Relaxed structures: P21/c Pt5Se4(001) on Fm-3m Na2Te(111)

4 cells of Pt5Se4(001) on 5 of Na2Te(111), with [010] along [1-21]; the film is strained by −3.3% and −4.6% in the plane and +4.5% along its normal. The learned potential PET-MAD placed the film on the substrate, for up to three pairs of terminations. DFT then relaxed up to 6 Å on each side of the interface, with the rest of the substrate held and the rest of the film rigid, and the same atoms of each slab alone.

The interface (50 Na, 60 Pt, 48 Se and 25 Te atoms), relaxed in r2SCAN+rVV10:
183
Lattice="0 8.8469 0 -12.7694 -4.4234 0 0 0 50.4" pbc="T T F"
Na -10.213 -2.946 7.38
Na -12.767 1.477 7.38
Na -7.659 1.477 7.38
Na -2.552 1.477 7.38
Na -5.106 5.901 7.38
Te -12.765 -1.472 8.249
Te -7.657 -1.472 8.249
Te -10.211 2.951 8.249
Te -5.104 2.951 8.249
Te -2.55 7.375 8.249
Na -12.762 -4.418 9.35
Na -10.208 0.006 9.35
Na -5.101 0.006 9.35
Na -7.655 4.429 9.35
Na -2.547 4.429 9.35
Na -7.666 -1.478 11.412
Na -10.22 2.946 11.412
Na -5.112 2.945 11.412
Na -0.004 2.945 11.412
Na -2.558 7.369 11.412
Te -10.216 0 12.461
Te -5.108 0 12.461
Te 0 0 12.461
Te -7.662 4.424 12.461
Te -2.554 4.423 12.461
Na -10.216 -2.949 13.503
Na -7.662 1.474 13.503
Na -2.554 1.474 13.503
Na -5.108 5.898 13.503
Na 0 5.898 13.503
Na -10.216 0 15.588
Na -5.108 0 15.588
Na 0 0 15.588
Na -7.662 4.424 15.588
Na -2.554 4.423 15.588
Te -10.216 -2.949 16.631
Te -7.662 1.474 16.631
Te -2.554 1.474 16.631
Te -5.108 5.898 16.631
Te 0 5.898 16.631
Na -7.662 -1.474 17.674
Na -10.216 2.949 17.674
Na -5.108 2.949 17.674
Na 0 2.949 17.674
Na -2.554 7.372 17.674
Na -10.216 -2.949 19.759
Na -7.662 1.474 19.759
Na -2.554 1.474 19.759
Na -5.108 5.898 19.759
Na 0 5.898 19.759
Te -7.662 -1.474 20.802
Te -10.216 2.949 20.802
Te -5.108 2.949 20.802
Te 0 2.949 20.802
Te -2.554 7.372 20.802
Na -5.122 0.003 21.73
Na -10.214 -0.002 21.773
Na -7.658 4.429 21.839
Na -2.522 4.426 21.854
Na -0.025 8.836 21.853
Na -12.758 -1.52 23.948
Na -7.689 -1.453 23.909
Na -10.198 2.956 23.941
Na -5.084 2.986 23.947
Na -2.605 7.397 23.891
Te -5.177 0.029 24.718
Te -10.205 -0.017 24.782
Te -0.16 -0.034 25.097
Te -2.44 4.447 25.087
Te -7.626 4.479 25.117
Na -12.649 1.477 25.64
Na -7.709 1.506 25.8
Na -4.951 6.088 25.816
Na -10.288 -2.965 25.946
Na -2.793 1.417 25.896
Pt -1.264 -0.09 27.94
Pt -7.747 4.347 27.967
Pt -1.403 4.326 27.958
Se -3.243 7.405 28.122
Pt -7.718 -0.115 28.163
Se -9.699 2.96 28.155
Se -12.176 -3.065 28.311
Se -9.619 -1.502 28.269
Se -5.813 1.322 28.274
Se -3.302 2.915 28.258
Se -12.186 1.234 28.36
Se -5.792 5.678 28.417
Pt -4.553 -0.08 29.843
Pt -10.924 -0.115 29.943
Pt -2.367 1.324 29.883
Pt -8.82 1.426 29.903
Pt -6.672 2.845 29.941
Pt -0.315 2.879 29.933
Pt -10.953 4.368 29.877
Pt -8.758 5.761 29.948
Pt -2.415 5.835 29.857
Pt -6.649 -1.601 30.031
Pt -4.528 4.297 29.969
Pt -0.267 7.249 29.963
Se -10.019 -1.72 31.544
Se -1.139 0.021 31.527
Se -7.569 0.07 31.538
Se -10.058 2.748 31.51
Se -3.608 2.661 31.538
Se -1.196 4.494 31.518
Se -3.653 7.164 31.48
Se -7.518 4.436 31.563
Pt -5.581 1.358 31.847
Pt -11.978 -3.038 31.853
Pt -11.973 1.363 31.878
Pt -5.558 5.779 31.903
Pt -8.784 -0.836 33.621
Pt -8.784 3.588 33.621
Pt -2.399 3.588 33.621
Pt -2.399 8.011 33.621
Se -6.843 -2.181 33.998
Se -10.737 0.504 33.954
Se -4.352 0.504 33.954
Se -6.843 2.242 33.998
Se -0.458 2.242 33.998
Se -10.737 4.928 33.954
Se -4.352 4.928 33.954
Se -0.458 6.666 33.998
Pt -9.832 -2.3 35.567
Pt -11.994 -0.847 35.628
Pt -5.609 -0.847 35.628
Pt -7.721 0.637 35.597
Pt -1.337 0.637 35.597
Pt -9.832 2.124 35.567
Pt -3.448 2.124 35.567
Pt -11.994 3.576 35.628
Pt -5.609 3.576 35.628
Pt -7.721 5.06 35.597
Pt -1.337 5.06 35.597
Pt -3.448 6.547 35.567
Se -11.09 -3.652 37.241
Se -8.6 -0.967 37.197
Se -11.09 0.771 37.241
Se -4.705 0.771 37.241
Se -8.6 3.457 37.197
Se -2.215 3.457 37.197
Se -4.705 5.195 37.241
Se -2.215 7.88 37.197
Pt -6.661 2.106 37.575
Pt -0.277 2.106 37.575
Pt -6.661 6.53 37.575
Pt -0.277 6.53 37.575
Pt -9.869 -0.097 39.332
Pt -3.484 -0.097 39.332
Pt -9.869 4.327 39.332
Pt -3.484 4.327 39.332
Se -11.784 -1.481 39.684
Se -5.399 -1.481 39.684
Se -7.906 1.237 39.677
Se -1.521 1.237 39.677
Se -11.784 2.942 39.684
Se -5.399 2.942 39.684
Se -7.906 5.66 39.677
Se -1.521 5.66 39.677
Pt -10.904 -3.084 41.336
Pt -8.832 -1.531 41.254
Pt -6.649 -0.154 41.294
Pt -10.904 1.339 41.336
Pt -4.519 1.339 41.336
Pt -8.832 2.892 41.254
Pt -2.448 2.892 41.254
Pt -6.649 4.269 41.294
Pt -0.265 4.269 41.294
Pt -4.519 5.763 41.336
Pt -2.448 7.316 41.254
Pt -0.265 8.693 41.294
Se -12.168 -1.697 43.027
Se -5.784 -1.697 43.027
Se -9.679 -0.017 42.973
Se -3.294 -0.017 42.973
Se -12.168 2.726 43.027
Se -5.784 2.726 43.027
Se -9.679 4.407 42.973
Se -3.294 4.407 42.973
Pt -7.735 1.369 43.068
Pt -1.35 1.369 43.068
Pt -7.735 5.792 43.068
Pt -1.35 5.792 43.068

The strained slab of P21/c Pt5Se4(001) alone (60 Pt and 48 Se atoms), relaxed in r2SCAN+rVV10:
108
Lattice="0 8.8469 0 -12.7694 -4.4234 0 0 0 28" pbc="T T F"
Pt -7.751 -0.094 6.535
Pt -1.366 -0.094 6.535
Pt -7.751 4.329 6.534
Pt -1.366 4.329 6.534
Se -9.679 -1.478 6.582
Se -9.679 2.945 6.583
Se -3.294 2.945 6.583
Se -3.294 7.369 6.583
Se -12.189 -3.15 6.672
Se -12.189 1.274 6.672
Se -5.804 1.274 6.671
Se -5.804 5.697 6.672
Pt -8.823 -3.023 8.325
Pt -10.953 -0.091 8.285
Pt -4.568 -0.091 8.285
Pt -8.823 1.401 8.325
Pt -2.438 1.401 8.325
Pt -10.953 4.333 8.285
Pt -4.568 4.333 8.285
Pt -2.438 5.824 8.325
Pt -6.661 -1.616 8.355
Pt -6.661 2.807 8.354
Pt -0.276 2.807 8.355
Pt -0.276 7.231 8.355
Se -10.071 -1.699 9.922
Se -7.567 0.024 9.929
Se -1.182 0.024 9.929
Se -10.071 2.725 9.922
Se -3.687 2.725 9.922
Se -7.567 4.447 9.929
Se -1.182 4.447 9.929
Se -3.687 7.148 9.922
Pt -11.986 -3.078 10.274
Pt -11.986 1.345 10.274
Pt -5.601 1.345 10.274
Pt -5.601 5.768 10.274
Pt -8.81 -0.848 12.024
Pt -8.81 3.576 12.024
Pt -2.425 3.576 12.024
Pt -2.425 7.999 12.024
Se -6.869 -2.193 12.401
Se -10.763 0.492 12.357
Se -4.378 0.492 12.357
Se -6.869 2.23 12.401
Se -0.484 2.23 12.401
Se -10.763 4.916 12.357
Se -4.378 4.916 12.357
Se -0.484 6.654 12.401
Pt -9.859 -2.312 13.97
Pt -12.02 -0.86 14.031
Pt -5.636 -0.859 14.031
Pt -7.748 0.625 13.999
Pt -1.363 0.625 13.999
Pt -9.859 2.112 13.97
Pt -3.474 2.112 13.97
Pt -12.02 3.564 14.031
Pt -5.636 3.564 14.031
Pt -7.748 5.048 13.999
Pt -1.363 5.048 13.999
Pt -3.474 6.535 13.97
Se -11.116 -3.664 15.644
Se -8.626 -0.979 15.6
Se -11.116 0.759 15.644
Se -4.731 0.759 15.644
Se -8.626 3.445 15.6
Se -2.241 3.445 15.6
Se -4.731 5.183 15.644
Se -2.241 7.868 15.6
Pt -6.687 2.094 15.977
Pt -0.303 2.094 15.977
Pt -6.687 6.518 15.977
Pt -0.303 6.518 15.977
Pt -9.895 -0.109 17.735
Pt -3.51 -0.109 17.735
Pt -9.895 4.315 17.735
Pt -3.51 4.315 17.735
Se -11.81 -1.493 18.087
Se -5.425 -1.494 18.087
Se -7.932 1.225 18.08
Se -1.547 1.225 18.08
Se -11.81 2.93 18.087
Se -5.425 2.93 18.087
Se -7.932 5.648 18.08
Se -1.547 5.648 18.08
Pt -10.93 -3.096 19.739
Pt -8.859 -1.543 19.657
Pt -6.676 -0.166 19.697
Pt -10.93 1.327 19.739
Pt -4.545 1.327 19.739
Pt -8.859 2.88 19.657
Pt -2.474 2.88 19.657
Pt -6.676 4.257 19.697
Pt -0.291 4.257 19.697
Pt -4.545 5.751 19.739
Pt -2.474 7.304 19.657
Pt -0.291 8.681 19.697
Se -12.194 -1.709 21.43
Se -5.81 -1.709 21.43
Se -9.705 -0.029 21.376
Se -3.32 -0.029 21.376
Se -12.194 2.714 21.43
Se -5.81 2.714 21.43
Se -9.705 4.394 21.376
Se -3.32 4.394 21.376
Pt -7.761 1.357 21.471
Pt -1.376 1.357 21.471
Pt -7.761 5.78 21.471
Pt -1.376 5.78 21.471
